Relaxed structures from a DFT study of Al on As's site in AlAs (F-43m)

They can include metastable forms and reference structures, such as a clean host or a free molecule. Learned potentials proposed many of the starting structures, and made any amorphous part.

A periodic cell (Al129As127, charge +1, net moment 3 μB), relaxed in r2SCAN:
256
Lattice="-11.3575 11.3575 11.3575 11.3575 -11.3575 11.3575 11.3575 11.3575 -11.3575" pbc="T T T"
Al 11.334 8.517 -8.519
As 7.096 7.099 -7.098
As 12.751 7.116 -7.073
As 9.932 9.941 -7.095
Al 5.676 5.679 -5.678
Al 11.335 5.669 -5.657
Al 8.512 8.517 -5.678
As 7.097 4.261 -4.259
As 12.775 4.258 -4.255
As 4.258 7.098 -4.259
As 7.096 9.937 -4.258
As 9.928 7.103 -4.25
Al 5.688 14.175 -2.861
Al 5.677 2.844 -2.84
Al 11.354 2.836 -2.835
Al 17.035 2.838 -2.834
Al 2.839 5.681 -2.84
Al 8.512 5.677 -2.833
Al 14.193 5.676 -2.83
Al 5.678 8.516 -2.84
Al 11.356 8.517 -2.834
Al 2.839 11.352 -2.84
Al 8.521 11.353 -2.842
As 7.101 1.425 -1.423
As 12.778 1.42 -1.419
As 18.455 1.419 -1.418
As 4.259 4.261 -1.42
As 9.938 4.261 -1.419
As 15.616 4.258 -1.417
As 1.421 7.097 -1.417
As 7.096 7.099 -1.417
As 12.776 7.099 -1.417
As 4.258 9.936 -1.42
As 9.937 9.937 -1.418
As 7.099 12.773 -1.421
As 4.241 15.591 -1.445
Al 5.677 0.023 0.001
Al 11.362 0.001 0.001
Al 17.034 0 0.001
Al 2.836 2.848 -0.003
Al 8.519 2.844 0.001
Al 14.197 2.839 0.002
Al -0.001 5.681 0.001
Al 5.677 5.68 0.001
Al 11.357 5.679 0.002
Al 2.84 8.517 0.001
Al 8.518 8.516 0.001
Al 5.681 11.348 -0.003
Al -0.002 11.352 0.001
Al 2.84 14.174 0.001
As 1.393 -1.394 1.437
As 7.124 -1.394 1.402
As 12.779 -1.419 1.419
As 18.453 -1.419 1.42
As 4.258 1.431 1.42
As 9.947 1.429 1.415
As 15.616 1.42 1.42
As 1.418 4.261 1.42
As 7.099 4.261 1.419
As 12.779 4.261 1.419
As -1.42 7.098 1.42
As 4.258 7.098 1.42
As 9.937 7.098 1.42
As 1.418 9.935 1.419
As 7.099 9.935 1.42
As 4.258 12.766 1.42
As 1.393 15.591 1.402
Al 11.366 -2.836 2.842
Al 17.034 -2.84 2.838
Al 2.84 0.023 2.839
Al 8.54 0.022 2.849
Al 14.198 0 2.839
Al 19.87 0.001 2.839
Al -0.002 2.844 2.839
Al 5.681 2.848 2.842
Al 11.363 2.845 2.841
Al 17.035 2.839 2.838
Al -2.84 5.679 2.838
Al 2.84 5.68 2.839
Al 8.518 5.68 2.839
Al 14.197 5.68 2.838
Al -0.001 8.516 2.839
Al 5.677 8.517 2.839
Al 11.357 8.517 2.838
Al 2.836 11.349 2.842
Al 8.519 11.352 2.839
Al -0.023 14.175 2.849
Al 5.677 14.174 2.839
Al 5.792 -2.726 2.953
Al 2.725 16.922 2.953
As 7.124 -4.277 4.285
As 12.779 -4.26 4.26
As 4.241 -1.394 4.285
As 9.942 -1.419 4.26
As 15.615 -1.422 4.257
As 1.416 1.425 4.262
As 7.099 1.424 4.26
As 12.777 1.419 4.258
As 18.454 1.42 4.259
As -1.421 4.261 4.259
As 4.258 4.261 4.26
As 9.937 4.259 4.258
As 15.616 4.258 4.257
As -4.259 7.099 4.257
As 1.421 7.099 4.257
As 7.095 7.097 4.257
As 12.776 7.098 4.257
As -1.42 9.937 4.258
As 4.259 9.935 4.26
As 9.938 9.936 4.259
As 1.418 12.773 4.26
As 7.101 12.772 4.262
As -1.425 15.615 4.26
As 4.276 15.591 4.285
Al 5.677 -5.678 5.702
Al 11.362 -5.678 5.68
Al 2.84 -2.84 5.702
Al 8.54 -2.83 5.701
Al 14.198 -2.84 5.679
Al -0.001 0.001 5.68
Al 5.688 0.022 5.701
Al 11.362 0.003 5.682
Al 17.037 -0.006 5.673
Al -2.837 2.836 5.674
Al 2.839 2.844 5.68
Al 8.521 2.844 5.682
Al 14.197 2.838 5.674
Al 0.005 5.677 5.673
Al 5.678 5.68 5.679
Al 11.356 5.679 5.674
Al -2.839 8.517 5.674
Al 2.839 8.516 5.679
Al 8.511 8.52 5.673
Al -0.004 11.353 5.682
Al 5.677 11.352 5.68
Al -2.845 14.194 5.682
Al 2.829 14.175 5.701
As 7.101 -7.102 7.104
As 12.778 -7.098 7.099
As 4.259 -4.259 7.11
As 9.947 -4.263 7.108
As 1.416 -1.417 7.104
As 7.099 -1.419 7.103
As 12.777 -1.421 7.098
As -1.42 1.419 7.099
As 4.254 1.429 7.108
As 9.937 1.42 7.099
As 15.612 1.41 7.089
As -4.259 4.258 7.095
As 1.42 4.261 7.099
As 7.096 4.259 7.098
As 12.773 4.256 7.093
As -1.411 7.103 7.089
As 4.258 7.098 7.099
As 9.928 7.094 7.089
As -4.257 9.941 7.094
As 1.421 9.937 7.098
As 7.097 9.936 7.099
As -1.42 12.777 7.099
As 4.263 12.768 7.108
Al 11.354 -8.513 8.515
Al 8.519 -5.678 8.523
Al 5.681 -2.836 8.527
Al 11.363 -2.838 8.524
Al 2.84 0.001 8.523
Al 8.521 0.003 8.523
Al 0.004 2.836 8.515
Al 5.68 2.845 8.524
Al 11.356 2.839 8.518
Al -2.818 5.669 8.496
Al 2.841 5.679 8.518
Al 8.512 5.679 8.517
Al 14.197 5.68 8.495
Al -5.68 8.517 8.495
Al 0.005 8.517 8.517
Al 5.676 8.518 8.518
Al 11.335 8.528 8.496
Al -2.839 11.358 8.518
Al 2.837 11.351 8.524
Al 8.513 11.361 8.515
As 12.775 -9.934 9.937
As 9.938 -7.098 9.94
As 7.099 -4.26 9.94
As 4.258 -1.419 9.94
As 9.937 -1.421 9.938
As 1.42 1.42 9.94
As 7.096 1.419 9.938
As 12.773 1.415 9.935
As -1.416 4.258 9.937
As 4.258 4.261 9.94
As 9.932 4.256 9.935
As -4.234 7.116 9.912
As 1.421 7.099 9.937
As 7.096 7.098 9.937
As 12.751 7.081 9.912
As -1.415 9.941 9.935
As 4.259 9.935 9.94
As 9.933 9.939 9.937
As -7.082 9.963 9.912
Al -5.566 5.565 11.244
Al -8.633 8.632 11.244
Al 11.335 -11.335 11.348
Al -2.818 2.817 11.348
Al 8.511 -8.512 11.356
Al 5.677 -5.678 11.359
Al 2.84 -2.841 11.359
Al 8.518 -2.84 11.36
Al 0.005 -0.006 11.356
Al 5.678 0 11.36
Al 2.841 2.839 11.358
Al 8.512 2.838 11.358
Al 0.008 5.676 11.355
Al 5.677 5.68 11.359
Al 11.334 5.68 11.359
Al -2.817 8.517 11.359
Al 2.84 8.517 11.359
Al 8.508 8.521 11.355
As 9.928 -9.928 12.782
As 7.095 -7.096 12.778
As 4.258 -4.259 12.777
As 1.421 -1.422 12.778
As 7.096 -1.422 12.776
As -1.411 1.41 12.782
As 4.259 1.42 12.777
As 9.928 1.41 12.773
As -4.234 4.233 12.795
As 1.421 4.258 12.778
As 7.096 4.258 12.777
Al -7.1 7.099 12.777
As -1.409 7.098 12.777
As 4.259 7.098 12.777
As 9.926 7.099 12.777
Al 5.677 -2.84 14.196
Al 2.839 0 14.195
Al 8.512 -0.006 14.199
Al 0.005 2.838 14.196
Al 5.676 2.839 14.197
Al -2.817 5.68 14.196
Al 2.84 5.68 14.196
Al 8.509 5.676 14.2
As 4.259 -1.419 15.615
As 1.421 1.419 15.616
As 7.097 1.42 15.615
As -1.415 4.256 15.62
As 4.259 4.261 15.614
Al 5.681 -5.682 17.028
Al 2.836 -2.837 17.028
Al -0.004 0.003 17.032
Al 5.678 0.001 17.031
Al -2.839 2.839 17.037
Al 2.837 2.845 17.03
As 4.258 -4.259 18.445
As 4.263 1.429 18.447
As 1.418 -1.419 18.452
As -1.42 1.42 18.456
Al 2.829 0.022 19.854

A periodic cell (Al129As127, net moment 2 μB), relaxed in r2SCAN:
256
Lattice="-11.3575 11.3575 11.3575 11.3575 -11.3575 11.3575 11.3575 11.3575 -11.3575" pbc="T T T"
Al 8.522 11.358 -8.519
As 9.947 9.935 -7.102
As 7.1 12.775 -7.099
Al 8.525 8.517 -5.685
Al 14.2 8.512 -5.691
Al 5.676 17.033 -5.673
As 7.102 4.268 -4.267
As 9.947 7.097 -4.269
As 7.101 9.931 -4.265
As 7.095 15.611 -4.255
Al 5.681 14.158 -2.865
Al 11.358 2.839 -2.841
Al 5.681 2.856 -2.848
Al 8.525 5.682 -2.847
Al 14.198 5.676 -2.845
Al 5.68 8.514 -2.845
Al 11.363 8.517 -2.847
Al 8.522 11.347 -2.844
Al 2.842 17.043 -2.827
As 4.24 15.551 -1.46
As 7.108 1.446 -1.43
As 12.775 1.417 -1.419
As 18.455 1.422 -1.422
As 4.258 4.268 -1.424
As 9.945 4.268 -1.424
As 15.615 4.257 -1.424
As 7.103 7.098 -1.425
As 12.783 7.099 -1.425
As 4.259 9.929 -1.424
As 9.943 9.931 -1.423
As 7.102 12.761 -1.424
As 1.45 18.478 -1.389
Al 5.688 0.04 -0.01
Al 11.353 0.001 0
Al 17.037 0.001 0
Al 14.197 2.838 -0.002
Al 2.837 2.852 -0.002
Al 8.526 2.856 -0.003
Al 5.68 5.683 -0.002
Al 11.365 5.683 -0.002
Al 17.03 5.68 -0.003
Al 2.837 8.514 -0.002
Al 8.523 8.514 -0.002
Al 5.68 11.344 -0.002
Al 2.829 14.158 -0.01
Al 8.543 14.158 -0.003
Al 5.693 16.876 -0.015
Al 0.012 17.042 0.004
As 1.379 -1.353 1.438
As 7.138 -1.353 1.401
As 12.773 -1.418 1.42
As 18.459 -1.418 1.419
As 4.259 1.438 1.42
As 9.956 1.446 1.416
As 15.616 1.42 1.42
As 1.415 4.268 1.419
As 7.102 4.268 1.42
As 12.786 4.267 1.418
As 18.446 4.267 1.421
As 4.258 7.098 1.42
As 9.943 7.099 1.42
As 1.415 9.929 1.42
As 7.102 9.929 1.419
As 4.258 12.759 1.42
As 9.955 12.751 1.423
As 1.379 15.55 1.401
As 7.138 15.55 1.438
As -1.414 18.456 1.42
Al 11.351 -2.836 2.837
Al 2.829 0.039 2.849
Al 8.543 0.039 2.842
Al 14.195 0.001 2.839
Al 17.035 2.838 2.841
Al -0.009 2.856 2.842
Al 5.68 2.852 2.841
Al 11.37 2.854 2.842
Al 2.837 5.683 2.841
Al 8.523 5.683 2.842
Al 14.202 5.681 2.842
Al -0.006 8.514 2.841
Al 5.68 8.514 2.841
Al 11.365 8.514 2.842
Al 2.837 11.345 2.841
Al 8.526 11.341 2.842
Al -0.026 14.158 2.842
Al 5.688 14.158 2.849
Al -2.834 17.033 2.837
Al 0.012 19.869 2.836
Al 5.693 -2.679 2.853
Al 2.824 16.876 2.853
As 15.614 -1.427 4.249
As 1.45 18.434 4.228
As 4.24 -1.354 4.299
As 9.933 -1.414 4.256
As 1.409 1.446 4.269
As 7.102 1.436 4.263
As 12.777 1.422 4.261
As -1.428 4.268 4.263
As 4.259 4.268 4.263
As 9.943 4.266 4.263
As 15.617 4.257 4.263
As -4.266 7.099 4.264
As 1.414 7.098 4.264
As 7.103 7.099 4.264
As 12.783 7.098 4.264
As -1.427 9.931 4.263
As 4.258 9.929 4.263
As 9.945 9.929 4.263
As -4.26 12.775 4.261
As 1.415 12.761 4.263
As 7.108 12.751 4.269
As -1.416 15.611 4.256
As 4.277 15.55 4.299
As -4.254 18.457 4.253
Al 8.505 -2.837 5.666
Al 14.194 -2.844 5.671
Al 0.001 0.002 5.677
Al 5.681 0.039 5.704
Al 11.356 0.001 5.678
Al 17.038 -0.014 5.666
Al -2.841 2.839 5.68
Al 8.522 2.85 5.683
Al 14.197 2.839 5.683
Al 2.836 2.856 5.687
Al -0.008 5.682 5.686
Al 5.68 5.683 5.684
Al 11.363 5.68 5.686
Al -2.846 8.517 5.686
Al 2.837 8.514 5.684
Al 8.525 8.515 5.686
Al -0.005 11.347 5.683
Al 5.681 11.341 5.687
Al -5.68 11.358 5.683
Al -2.839 14.196 5.678
Al 2.836 14.158 5.704
Al 8.516 14.194 5.677
Al 0.012 17.034 5.666
As 12.773 -7.092 7.092
As 4.258 -4.259 7.092
As 9.927 -4.258 7.088
As 15.616 -4.259 7.092
As 1.423 -1.423 7.089
As 7.095 -1.414 7.094
As 12.772 -1.428 7.09
As -1.42 1.418 7.098
As 4.255 1.446 7.116
As 9.937 1.421 7.098
As 15.612 1.394 7.08
As 1.415 4.268 7.106
As 7.101 4.266 7.105
As 12.78 4.262 7.108
As -7.099 7.099 7.104
As -1.43 7.097 7.108
As 4.258 7.099 7.104
As 9.947 7.1 7.108
As -4.263 9.935 7.107
As 1.416 9.931 7.104
As 7.102 9.929 7.106
As -1.42 12.776 7.098
As 4.262 12.751 7.117
As 1.422 15.611 7.094
Al 11.353 -8.508 8.514
Al 8.512 -5.677 8.511
Al 14.194 -5.675 8.513
Al 5.676 -2.837 8.512
Al 11.35 -2.843 8.511
Al 2.839 0 8.514
Al 8.517 0.001 8.517
Al 14.194 -0.016 8.51
Al -0.002 2.839 8.519
Al 11.359 2.837 8.52
Al 5.681 2.854 8.531
Al -2.852 5.677 8.53
Al 2.836 5.683 8.526
Al 8.525 5.68 8.524
Al -5.683 8.512 8.53
Al -0.007 8.517 8.524
Al 5.681 8.514 8.526
Al 11.369 8.52 8.531
Al 2.836 11.343 8.531
Al -2.842 11.36 8.52
Al 8.519 11.358 8.519
Al 5.678 14.196 8.514
As 12.773 -9.921 9.934
As 9.931 -7.092 9.934
As 7.092 -4.26 9.932
As 12.772 -4.259 9.933
As 4.259 -1.418 9.934
As 9.929 -1.428 9.933
As 1.42 1.417 9.936
As 7.1 1.422 9.938
As 12.766 1.393 9.927
As -1.424 4.253 9.941
As 4.257 4.267 9.947
As 9.946 4.262 9.941
As 1.414 7.099 9.944
As 7.103 7.098 9.944
As -1.429 9.935 9.941
As 4.26 9.93 9.947
As 9.941 9.943 9.941
As -7.08 10.004 9.897
As -4.29 7.077 9.968
Al -8.533 8.678 11.343
Al 11.332 -11.318 11.355
Al 8.505 -8.504 11.355
Al 11.352 -5.675 11.355
Al 2.844 -2.841 11.354
Al 8.51 -2.844 11.355
Al 0.012 -0.014 11.355
Al 5.678 0.001 11.356
Al 11.349 -0.016 11.355
Al 2.837 2.838 11.358
Al 8.522 2.839 11.358
Al -0.006 5.676 11.359
Al 5.681 5.68 11.363
Al -2.852 8.512 11.361
Al 2.836 8.516 11.363
Al 8.523 8.521 11.359
As 9.919 -9.912 12.781
As 4.258 -4.259 12.777
As 9.931 -4.259 12.777
As 1.429 -1.427 12.779
As 7.088 -1.427 12.775
As 4.258 1.42 12.777
As 9.919 1.393 12.773
As 1.415 4.257 12.776
As 7.102 4.257 12.778
Al -7.099 7.099 12.777
As -1.426 7.098 12.777
As 4.258 7.098 12.777
Al 8.51 -5.674 14.199
Al 5.673 -2.841 14.2
Al 2.839 0.001 14.198
Al 8.505 -0.015 14.199
Al -0.005 2.839 14.196
Al 5.68 2.838 14.196
Al -2.852 5.685 14.193
Al 2.836 5.68 14.191
Al 5.681 8.516 14.191
As 4.258 -1.418 15.62
As 1.417 1.422 15.616
As -1.429 4.262 15.613
As 4.26 4.267 15.607
As -4.29 7.121 15.586
As 1.414 7.097 15.61
Al 2.841 -2.836 17.042
Al 0 0.001 17.037
Al 2.836 2.854 17.023
Al -5.683 5.685 17.024
Al -0.007 5.68 17.03
Al 5.68 5.683 17.028
As 4.262 1.446 18.437
As -4.263 4.262 18.446
As 1.422 -1.414 18.46
As -1.42 1.421 18.456
Al 2.836 0.039 19.85

A periodic cell (Al129As127, charge -1, net moment 1 μB), relaxed in r2SCAN:
256
Lattice="-11.3575 11.3575 11.3575 11.3575 -11.3575 11.3575 11.3575 11.3575 -11.3575" pbc="T T T"
Al 11.426 8.587 -8.588
As 7.085 7.107 -7.077
Al 9.937 9.938 -7.098
Al 11.348 5.721 -5.687
Al 14.199 8.511 -5.677
Al 5.675 11.365 -5.677
Al 8.526 14.155 -5.687
Al 5.684 17.022 -5.679
Al 8.448 8.587 -5.609
As 7.096 4.268 -4.257
As 12.768 4.279 -4.268
As 4.252 7.097 -4.252
As 7.106 15.596 -4.268
As 9.916 7.108 -4.246
As 7.02 9.959 -4.181
Al 5.681 2.845 -2.842
Al 11.356 2.853 -2.845
Al 8.524 5.682 -2.832
Al 14.196 5.682 -2.839
Al 5.637 8.521 -2.798
Al 11.358 8.51 -2.836
Al 2.833 11.36 -2.833
Al 8.516 11.365 -2.836
Al 5.678 14.194 -2.839
As 7.103 1.423 -1.424
As 12.771 1.425 -1.427
As 4.257 4.259 -1.418
As 9.937 4.256 -1.41
As 15.615 4.259 -1.421
As 1.413 7.093 -1.412
As 7.091 7.098 -1.413
As 12.78 7.095 -1.409
As 4.225 9.942 -1.386
As 9.937 9.938 -1.418
As 1.414 12.781 -1.416
As 7.095 12.781 -1.409
As 4.26 15.617 -1.421
As 1.426 18.455 -1.426
Al 0.001 0.008 -0.003
Al 2.839 2.836 0
Al 8.52 2.837 0.003
Al 14.193 2.84 -0.001
Al -0.001 5.665 0.006
Al 5.677 5.678 0.004
Al 11.359 5.677 0.004
Al 17.038 5.673 0.003
Al 2.818 8.516 0.021
Al 8.516 8.52 -0.002
Al -0.005 11.363 0.006
Al 5.672 11.36 0.006
Al 2.836 14.203 0.003
As 4.269 1.424 1.417
As 9.938 1.416 1.422
As 15.609 1.42 1.413
As 21.274 1.41 1.407
As 1.411 4.239 1.428
As 18.453 4.249 1.418
As 7.102 4.261 1.421
As 12.775 4.257 1.424
As -1.42 7.088 1.424
As 4.251 7.093 1.426
As 9.938 7.101 1.42
As 1.405 9.94 1.434
As 7.094 9.936 1.421
As -1.42 12.787 1.424
As 4.254 12.781 1.425
As 9.937 12.774 1.42
As 1.421 15.626 1.418
As -1.4 18.465 1.407
Al 5.676 -2.837 2.838
Al 11.358 -2.837 2.839
Al 19.806 -0.069 2.77
Al 2.842 0.008 2.838
Al 8.517 -0.003 2.839
Al 14.199 -0.002 2.838
Al -0.009 2.797 2.848
Al 5.682 2.841 2.838
Al 11.357 2.837 2.842
Al 17.028 2.836 2.846
Al -2.838 5.66 2.841
Al 2.833 5.665 2.84
Al 8.52 5.682 2.839
Al 14.193 5.681 2.842
Al -0.007 8.511 2.845
Al 5.673 8.517 2.84
Al 11.358 8.521 2.839
Al -2.834 11.364 2.845
Al 2.833 11.363 2.844
Al 8.517 11.355 2.839
Al -0.002 14.215 2.841
Al 5.681 14.195 2.842
Al 2.846 17.039 2.846
Al -2.832 17.078 2.848
As 18.443 1.41 4.239
As 1.432 18.466 4.239
As 7.098 -4.256 4.26
As 12.776 -4.256 4.259
As 4.26 -1.42 4.259
As 9.937 -1.42 4.259
As 15.615 -1.42 4.259
As 1.432 1.411 4.28
As 7.098 1.417 4.259
As 12.776 1.417 4.26
As -1.42 4.239 4.259
As 4.268 4.262 4.26
As 9.937 4.259 4.259
As 15.606 4.262 4.259
As -4.255 7.088 4.259
As 1.415 7.088 4.259
As 7.1 7.102 4.259
As 12.775 7.102 4.26
As -1.42 9.938 4.259
As 4.253 9.938 4.259
As 9.937 9.938 4.259
As -4.255 12.787 4.259
As 1.415 12.787 4.259
As 7.1 12.774 4.26
As -1.42 15.636 4.259
As 4.268 15.614 4.259
Al 5.682 -5.68 5.681
Al 11.357 -5.676 5.677
Al 8.517 -2.837 5.68
Al 14.199 -2.837 5.681
Al 0.069 -0.069 5.748
Al 5.676 -0.002 5.681
Al 11.358 -0.003 5.68
Al 2.846 2.837 5.673
Al 8.517 2.837 5.677
Al 14.192 2.841 5.681
Al -0.002 5.66 5.677
Al 5.681 5.681 5.676
Al 11.355 5.682 5.679
Al -2.834 8.511 5.673
Al 2.833 8.513 5.674
Al 8.517 8.521 5.68
Al -5.673 11.363 5.674
Al -0.007 11.364 5.673
Al 5.673 11.359 5.679
Al 11.358 11.355 5.68
Al -2.838 14.215 5.677
Al 2.833 14.211 5.678
As 12.775 -7.097 7.095
As 4.269 -4.263 7.102
As 9.938 -4.255 7.097
As 7.099 -1.418 7.103
As 12.775 -1.421 7.103
As -1.4 1.41 7.111
As 4.265 1.421 7.105
As 9.937 1.416 7.097
As 15.605 1.424 7.102
As 1.421 4.25 7.101
As 7.099 4.258 7.095
As 12.773 4.261 7.097
As -7.091 7.093 7.093
As -1.42 7.088 7.094
As 4.254 7.095 7.094
As 9.937 7.101 7.098
As -4.245 9.94 7.084
As 1.405 9.935 7.084
As 7.094 9.939 7.097
As -7.095 12.781 7.094
As -1.42 12.787 7.094
As 4.251 12.783 7.093
As 9.938 12.774 7.098
As 1.497 -1.441 7.177
Al 8.52 -5.677 8.515
Al 14.193 -5.679 8.52
Al 5.684 -2.842 8.524
Al 11.357 -2.841 8.523
Al 8.518 0.001 8.523
Al -0.007 2.836 8.526
Al 5.682 2.84 8.52
Al 11.354 2.837 8.515
Al -2.84 5.665 8.513
Al 2.836 5.673 8.516
Al 8.516 5.677 8.514
Al 14.198 5.678 8.515
Al -5.659 8.516 8.498
Al -0.005 8.513 8.512
Al 5.672 8.515 8.513
Al 11.359 8.52 8.521
Al -8.513 11.36 8.513
Al -2.836 11.363 8.512
Al 2.818 11.36 8.498
Al 8.516 11.355 8.521
Al 5.677 14.197 8.515
Al 2.88 -0.003 8.56
As 9.937 -7.095 9.928
As 7.103 -4.263 9.942
As 9.937 -1.42 9.943
As 1.426 1.421 9.945
As 7.104 1.425 9.946
As -1.42 4.262 9.948
As 4.26 4.259 9.939
As 9.938 4.256 9.928
As -4.254 7.093 9.93
As 1.414 7.095 9.934
As 7.095 7.094 9.927
As -7.065 9.942 9.904
As -1.42 9.938 9.933
As 4.225 9.934 9.904
As 9.937 9.938 9.937
As 7.091 12.778 9.931
As 4.292 -1.424 9.972
Al -8.477 8.521 11.316
Al 5.637 11.355 11.316
Al 8.524 -8.521 11.35
Al 2.845 -2.842 11.363
Al 8.522 -2.845 11.364
Al 0.001 -0.002 11.355
Al 5.699 0.002 11.378
Al -2.842 2.841 11.362
Al 2.84 2.84 11.361
Al 8.518 2.853 11.363
Al -5.676 5.678 11.356
Al -0.003 5.681 11.361
Al 5.678 5.682 11.358
Al 11.35 5.682 11.35
Al -2.84 8.517 11.353
Al 2.833 8.515 11.352
Al 8.516 8.51 11.355
Al -5.674 11.36 11.352
Al -0.001 11.359 11.353
As 7.02 9.916 12.699
As -9.86 9.96 12.699
As 4.262 -4.263 12.782
As 1.423 -1.418 12.779
As 7.112 -1.422 12.792
As 4.266 1.425 12.783
As -4.258 4.261 12.781
As 1.415 4.257 12.779
As 7.106 4.279 12.786
As -7.092 7.098 12.77
As -1.421 7.102 12.779
As 4.248 7.094 12.774
As -4.258 9.936 12.773
As 1.417 9.939 12.773
Al 5.684 -2.845 14.201
Al 2.844 0.001 14.197
Al -0.003 2.836 14.197
Al 5.684 2.853 14.197
Al -2.84 5.682 14.199
Al 2.835 5.677 14.195
Al 5.675 8.51 14.195
As 4.264 -1.42 15.617
As 1.417 1.416 15.616
As -1.42 4.259 15.617
As 4.249 4.256 15.617
Al 2.844 -2.841 17.036
Al -2.838 2.837 17.037
Al 2.836 2.837 17.034
Al 5.67 5.681 17.03
As 1.423 -1.421 18.454
As -4.256 4.258 18.455
Al 0.001 2.841 19.871
As 1.422 1.424 21.285
